Relaxed structures: Pnma Sr3SiO(100) on Fd-3m Ge(110)

1 cell of Sr3SiO(100) on 3 of Ge(110), with [001] along [1-1-2]; the film is strained by −2.5% and −2.7% in the plane and +1.9% along its normal. The learned potential PET-MAD placed the film on the substrate, for up to three pairs of terminations. DFT then relaxed up to 6 Å on each side of the interface, with the rest of the substrate held and the rest of the film rigid, and the same atoms of each slab alone.

The strained slab of Pnma Sr3SiO(100) alone (14 O, 14 Si and 42 Sr atoms), relaxed in r2SCAN+rVV10:
70
Lattice="4.0008 5.658 0 -8.0016 5.658 0 0 0 38.4" pbc="T T F"
Sr -2.639 2.7 7.036
Sr -6.695 5.567 7.037
Sr 1.807 4.802 8.096
O 0.165 6.64 8.338
Sr -2.009 7.892 8.322
O -3.915 9.525 8.339
Si -0.054 2.171 8.624
Si -4.091 4.948 8.556
Sr -1.19 5.038 9.93
Sr -4.974 7.714 9.93
Sr 1.056 7.607 10.408
Sr -3.3 10.687 10.409
Si -2.051 7.833 11.773
Sr 0.202 2.533 11.971
O -1.976 3.677 11.981
Sr -4.184 4.817 11.95
O -5.995 6.519 11.982
Si 2.011 5.09 12.127
Sr -1.131 5.392 13.589
Sr -4.661 7.884 13.59
Sr -2.662 2.229 13.952
Sr -7.131 5.393 13.955
Si -3.97 5.109 15.424
Sr 1.78 4.758 15.514
O 0.002 6.489 15.581
Sr -1.776 8.22 15.648
O -4 9.321 15.581
Si -0.028 2.21 15.738
Sr -1.332 5.093 17.207
Sr -4.864 7.589 17.21
Sr 1.138 7.586 17.573
Sr -3.337 10.752 17.575
Si -2.028 7.868 19.041
Sr 0.224 2.562 19.137
O -2 3.662 19.201
O -5.999 6.488 19.202
Sr -4.223 4.758 19.264
Si 2.029 5.111 19.358
Sr -1.131 5.392 20.83
Sr -4.661 7.884 20.831
Sr -2.662 2.229 21.193
Sr -7.131 5.393 21.195
Si -3.97 5.109 22.665
Sr 1.78 4.758 22.755
O 0.002 6.489 22.822
O -4 9.321 22.821
Sr -1.776 8.22 22.889
Si -0.028 2.21 22.978
Sr -1.332 5.093 24.448
Sr -4.864 7.589 24.451
Sr 1.138 7.586 24.814
Sr -3.337 10.752 24.816
Si -2.012 7.884 26.199
O -2.013 3.66 26.419
Sr -4.211 4.769 26.448
O -5.992 6.471 26.419
Sr 0.199 2.522 26.468
Si 2.06 5.152 26.617
Sr -1.061 5.418 27.986
Sr -4.655 7.956 27.988
Sr -2.78 2.298 28.495
Sr -7.019 5.293 28.494
Si -3.951 5.135 29.733
Si 0.098 2.375 29.852
Sr 2.009 5.083 30.135
O -0.157 6.374 30.087
O -4.054 9.128 30.089
Sr -1.769 8.227 30.459
Sr -1.367 4.643 31.348
Sr -5.279 7.409 31.349
